Relaxed structures from a DFT study of a neutral Sb atom on Ge's site in clean Ge(001)-2×1

They can include metastable forms and reference structures, such as a clean host or a free molecule. Learned potentials proposed many of the starting structures, and made any amorphous part.

A slab (Ge111H16Sb), relaxed in r2SCAN+rVV10 with the first 32 atoms held:
128
Lattice="11.3144 0 0 0 11.3144 0 0 0 32.5" pbc="T T F"
H 3.415 0.586 6
H 9.072 0.586 6
H 5.071 2.242 6
H 10.728 2.242 6
H 0.586 3.415 6
H 6.244 3.415 6
H 2.242 5.071 6
H 7.899 5.071 6
H 3.415 6.244 6
H 9.072 6.244 6
H 5.071 7.899 6
H 10.728 7.899 6
H 0.586 9.072 6
H 6.244 9.072 6
H 2.242 10.728 6
H 7.899 10.728 6
Ge 4.243 1.414 7
Ge 9.9 1.414 7
Ge 1.414 4.243 7
Ge 7.072 4.243 7
Ge 4.243 7.072 7
Ge 9.9 7.072 7
Ge 1.414 9.9 7
Ge 7.072 9.9 7
Ge 0 0 8.414
Ge 5.657 0 8.414
Ge 2.829 2.829 8.414
Ge 8.486 2.829 8.414
Ge 0 5.657 8.414
Ge 5.657 5.657 8.414
Ge 2.829 8.486 8.414
Ge 8.486 8.486 8.414
Ge 1.415 1.414 9.823
Ge 7.079 1.403 9.823
Ge 4.244 4.244 9.825
Ge 9.912 4.236 9.816
Ge 1.403 7.078 9.823
Ge 7.071 7.07 9.818
Ge 4.236 9.911 9.816
Ge 9.9 9.9 9.83
Ge 2.824 0.001 11.239
Ge 0.002 2.824 11.239
Ge 5.641 2.8 11.227
Ge 2.8 5.641 11.227
Ge 8.514 5.674 11.214
Ge 5.673 8.514 11.214
Ge 11.313 8.49 11.252
Ge 8.49 11.313 11.252
Ge 7.173 4.151 12.574
Ge 4.152 7.172 12.575
Ge 4.237 1.4 12.67
Ge 9.917 1.408 12.665
Ge 1.4 4.236 12.67
Ge 9.904 7.067 12.67
Ge 1.409 9.916 12.665
Ge 7.067 9.903 12.67
Ge 0.005 0.004 14.092
Ge 2.79 2.789 14.076
Ge 8.525 2.811 14.108
Sb 5.662 5.661 14.097
Ge 11.31 5.652 14.091
Ge 2.811 8.525 14.108
Ge 8.504 8.503 14.077
Ge 5.653 11.31 14.09
Ge 1.401 1.4 15.543
Ge 7.075 1.408 15.49
Ge 9.914 4.246 15.536
Ge 1.408 7.075 15.49
Ge 4.247 9.913 15.537
Ge 9.908 9.908 15.498
Ge 4.14 4.139 15.595
Ge 7.169 7.168 15.639
Ge 8.487 0.001 16.906
Ge 5.675 2.796 16.934
Ge 2.797 5.674 16.935
Ge 0.001 8.487 16.906
Ge -0.001 2.826 16.971
Ge 8.518 5.639 17
Ge 5.64 8.517 17
Ge 2.827 11.313 16.971
Ge 4.262 1.423 18.374
Ge 9.875 1.392 18.357
Ge 7.048 4.219 18.369
Ge 1.424 4.261 18.374
Ge 4.219 7.047 18.369
Ge 9.939 7.101 18.373
Ge 1.392 9.874 18.357
Ge 7.101 9.939 18.373
Ge 5.677 0.018 19.792
Ge 8.441 2.778 19.783
Ge 2.876 2.876 19.781
Ge 5.639 5.638 19.781
Ge 0.019 5.676 19.793
Ge 2.778 8.44 19.783
Ge 8.535 8.535 19.782
Ge 11.295 11.295 19.768
Ge 1.426 1.428 21.09
Ge 9.88 4.227 21.105
Ge 7.088 7.089 21.096
Ge 4.226 9.882 21.105
Ge 7.053 1.397 21.299
Ge 4.263 4.262 21.294
Ge 1.398 7.052 21.299
Ge 9.923 9.923 21.291
Ge 2.824 0.003 22.475
Ge 0.001 2.824 22.476
Ge 8.481 5.659 22.482
Ge 5.657 8.483 22.482
Ge 8.488 -0.001 22.747
Ge 5.656 2.83 22.749
Ge 2.831 5.655 22.75
Ge 0 8.487 22.746
Ge 4.089 1.434 24.065
Ge 9.881 1.564 24.068
Ge 1.437 4.088 24.066
Ge 7.22 4.222 24.072
Ge 9.749 7.095 24.068
Ge 4.223 7.219 24.072
Ge 7.097 9.747 24.07
Ge 1.565 9.88 24.067
Ge 0.701 0.7 24.813
Ge 10.615 4.957 24.801
Ge 6.358 6.356 24.817
Ge 4.96 10.614 24.802
Ge 2.376 2.374 25.669
Ge 8.944 3.285 25.663
Ge 8.034 8.031 25.671
Ge 3.286 8.944 25.662

A slab (Ge111H16Sb), relaxed in r2SCAN+rVV10 with the first 32 atoms held:
128
Lattice="11.3144 0 0 0 11.3144 0 0 0 32.5" pbc="T T F"
H 3.415 0.586 6
H 9.072 0.586 6
H 5.071 2.242 6
H 10.728 2.242 6
H 0.586 3.415 6
H 6.244 3.415 6
H 2.242 5.071 6
H 7.899 5.071 6
H 3.415 6.244 6
H 9.072 6.244 6
H 5.071 7.899 6
H 10.728 7.899 6
H 0.586 9.072 6
H 6.244 9.072 6
H 2.242 10.728 6
H 7.899 10.728 6
Ge 4.243 1.414 7
Ge 9.9 1.414 7
Ge 1.414 4.243 7
Ge 7.072 4.243 7
Ge 4.243 7.072 7
Ge 9.9 7.072 7
Ge 1.414 9.9 7
Ge 7.072 9.9 7
Ge 0 0 8.414
Ge 5.657 0 8.414
Ge 2.829 2.829 8.414
Ge 8.486 2.829 8.414
Ge 0 5.657 8.414
Ge 5.657 5.657 8.414
Ge 2.829 8.486 8.414
Ge 8.486 8.486 8.414
Ge 1.415 1.414 9.823
Ge 7.079 1.402 9.823
Ge 4.244 4.244 9.825
Ge 9.912 4.236 9.816
Ge 1.403 7.079 9.823
Ge 7.07 7.07 9.818
Ge 4.236 9.912 9.816
Ge 9.9 9.9 9.83
Ge 2.825 0.001 11.239
Ge 0.002 2.825 11.239
Ge 5.641 2.8 11.227
Ge 2.8 5.641 11.227
Ge 8.515 5.673 11.214
Ge 5.673 8.514 11.214
Ge 11.313 8.49 11.252
Ge 8.49 11.313 11.253
Ge 7.173 4.151 12.574
Ge 4.151 7.172 12.574
Ge 4.237 1.399 12.669
Ge 9.917 1.409 12.665
Ge 1.4 4.237 12.67
Ge 9.904 7.067 12.67
Ge 1.409 9.916 12.665
Ge 7.067 9.903 12.67
Ge 0.012 0.012 14.092
Ge 2.797 2.797 14.075
Ge 8.519 2.805 14.108
Ge 11.304 5.647 14.091
Sb 5.67 5.669 14.096
Ge 2.805 8.519 14.108
Ge 8.511 8.51 14.077
Ge 5.647 11.304 14.09
Ge 1.409 1.408 15.543
Ge 7.069 1.401 15.491
Ge 9.907 4.24 15.537
Ge 1.402 7.068 15.491
Ge 4.242 9.906 15.537
Ge 9.916 9.915 15.498
Ge 4.148 4.148 15.593
Ge 7.178 7.177 15.64
Ge 8.489 0.001 16.906
Ge 5.676 2.798 16.934
Ge 2.799 5.675 16.934
Ge 0.002 8.489 16.906
Ge 2.828 0 16.971
Ge 0.001 2.827 16.971
Ge 8.519 5.641 17.001
Ge 5.642 8.518 17.001
Ge 4.264 1.423 18.373
Ge 9.878 1.391 18.357
Ge 7.048 4.221 18.369
Ge 1.424 4.263 18.374
Ge 4.222 7.047 18.369
Ge 9.942 7.101 18.374
Ge 1.392 9.876 18.357
Ge 7.102 9.94 18.374
Ge 5.707 0.049 19.796
Ge 2.848 2.847 19.777
Ge 8.471 2.808 19.777
Ge 5.611 5.609 19.786
Ge 0.05 5.706 19.796
Ge 2.809 8.47 19.777
Ge 8.507 8.506 19.778
Ge 11.267 11.266 19.776
Ge 1.397 1.399 21.094
Ge 9.911 4.26 21.102
Ge 7.056 7.06 21.098
Ge 4.257 9.913 21.102
Ge 7.095 1.44 21.298
Ge 4.222 4.222 21.295
Ge 1.44 7.094 21.299
Ge 9.883 9.882 21.292
Ge 2.826 0.002 22.477
Ge 0.001 2.829 22.476
Ge 8.482 5.66 22.481
Ge 5.658 8.487 22.481
Ge 8.489 0.001 22.747
Ge 5.659 2.832 22.75
Ge 2.833 5.659 22.75
Ge 0.002 8.488 22.747
Ge 4.266 1.263 24.066
Ge 10.054 1.393 24.068
Ge 1.265 4.264 24.065
Ge 7.051 4.397 24.072
Ge 9.924 6.922 24.068
Ge 4.399 7.048 24.073
Ge 6.924 9.922 24.067
Ge 1.395 10.053 24.068
Ge 2.132 2.129 24.807
Ge 9.188 3.528 24.807
Ge 7.79 7.788 24.811
Ge 3.531 9.185 24.807
Ge 0.458 0.457 25.667
Ge 10.862 5.201 25.663
Ge 6.117 6.115 25.673
Ge 5.203 10.859 25.663
